Relaxed structures: P63mc GaN(11-20) on F-43m GaP(100)

1 cell of GaN(11-20) on 2 of GaP(100), with [1-100] along [001]; the film is strained by +4.9% and −1.4% in the plane and −0.5% along its normal. The learned potential PET-MAD placed the film on the substrate, for up to three pairs of terminations. DFT then relaxed up to 6 Å on each side of the interface, with the rest of the substrate held and the rest of the film rigid, and the same atoms of each slab alone.

The strained slab of P63mc GaN(11-20) alone (24 Ga and 24 N atoms), relaxed in r2SCAN+rVV10:
48
Lattice="3.8427 3.8427 0 -3.8427 3.8427 0 0 0 30.72" pbc="T T F"
N -0.195 1.731 6.687
N 0.458 6.226 6.687
Ga -2.876 4.154 6.89
Ga 1.877 5.064 6.89
Ga -0.063 2.915 8.197
N 1.709 3.683 8.23
N -1.494 4.322 8.23
Ga -0.727 6.095 8.197
N -0.213 1.778 9.825
Ga -2.645 4.188 9.841
Ga 1.843 4.834 9.841
N 0.41 6.245 9.825
Ga -0.08 2.906 11.4
N 1.705 3.689 11.406
N -1.5 4.326 11.406
Ga -0.718 6.112 11.401
N -0.216 1.771 12.983
Ga -2.642 4.191 12.983
Ga 1.839 4.83 12.983
N 0.418 6.247 12.983
Ga -0.082 2.909 14.566
N 1.706 3.692 14.566
N -1.503 4.326 14.566
Ga -0.721 6.113 14.566
N -0.216 1.771 16.149
Ga -2.642 4.191 16.149
Ga 1.839 4.83 16.149
N 0.418 6.247 16.149
Ga -0.082 2.909 17.732
N 1.706 3.692 17.732
N -1.503 4.326 17.732
Ga -0.721 6.113 17.732
N -0.216 1.771 19.315
Ga -2.642 4.191 19.315
Ga 1.839 4.83 19.315
N 0.418 6.247 19.315
Ga -0.08 2.917 20.873
N 1.709 3.702 20.898
N -1.515 4.323 20.898
Ga -0.727 6.111 20.873
N -0.212 1.767 22.489
Ga -2.653 4.174 22.52
Ga 1.859 4.842 22.52
N 0.423 6.245 22.489
Ga -0.041 3.147 23.824
Ga -0.958 6.072 23.822
N 1.732 3.654 24.034
N -1.466 4.3 24.034

The interface (38 Ga, 24 N and 14 P atoms), relaxed in r2SCAN+rVV10:
76
Lattice="3.8427 3.8427 0 -3.8427 3.8427 0 0 0 50.4" pbc="T T F"
P -1.919 3.831 6.529
Ga -3.376 3.841 8.222
Ga -0.467 3.842 8.226
P 0.002 1.92 9.504
P 0 5.765 9.504
Ga 1.923 1.947 10.884
Ga 1.922 5.737 10.882
P -1.922 3.842 12.226
P 1.921 3.842 12.253
Ga 0 0 13.592
Ga 0 3.843 13.592
P 0 1.921 14.951
P 0 5.764 14.951
Ga -1.921 1.921 16.309
Ga 1.921 1.921 16.309
P -1.921 3.843 17.668
P 1.921 3.843 17.668
Ga 0 0 19.027
Ga 0 3.843 19.027
P 0.038 1.937 20.358
P -0.01 5.75 20.412
Ga 1.981 5.665 21.691
Ga 1.894 2.037 21.805
P -1.964 3.792 22.888
P 2.044 3.929 23.301
Ga -0.187 4.135 24.283
Ga -3.376 3.757 24.727
P 0.2 2.16 25.392
Ga -0.968 5.426 26.389
N 0.678 6.487 26.417
Ga 2.107 5.078 26.497
N 1.33 2.916 26.556
Ga -3.025 3.668 28.07
N -1.192 4.396 28.072
N -0.66 1.175 28.157
Ga 0.174 2.952 28.164
N 1.316 3.099 29.711
Ga 2.074 4.895 29.716
Ga -1.09 5.545 29.658
N 0.686 6.343 29.653
N -1.238 4.406 31.249
N -0.611 1.19 31.275
Ga 0.167 2.973 31.278
Ga -3.027 3.622 31.255
N 1.312 3.114 32.841
Ga 2.094 4.901 32.841
Ga -1.11 5.54 32.841
N 0.678 6.323 32.841
N -0.609 1.193 34.424
Ga 0.173 2.98 34.424
Ga -3.031 3.618 34.424
N -1.244 4.402 34.424
N 1.312 3.114 36.007
Ga 2.094 4.901 36.007
Ga -1.11 5.54 36.007
N 0.678 6.323 36.007
N -0.609 1.193 37.59
Ga 0.173 2.98 37.59
Ga -3.031 3.618 37.59
N -1.244 4.402 37.59
N 1.312 3.114 39.173
Ga 2.094 4.901 39.173
Ga -1.11 5.54 39.173
N 0.678 6.323 39.173
Ga 0.167 2.978 40.731
Ga -3.029 3.627 40.731
N -0.621 1.19 40.756
N -1.24 4.412 40.757
N 1.317 3.112 42.347
N 0.682 6.32 42.348
Ga 2.084 4.883 42.378
Ga -1.09 5.552 42.378
Ga -0.064 2.939 43.68
Ga -2.99 3.857 43.683
N -0.572 1.167 43.892
N -1.217 4.364 43.892
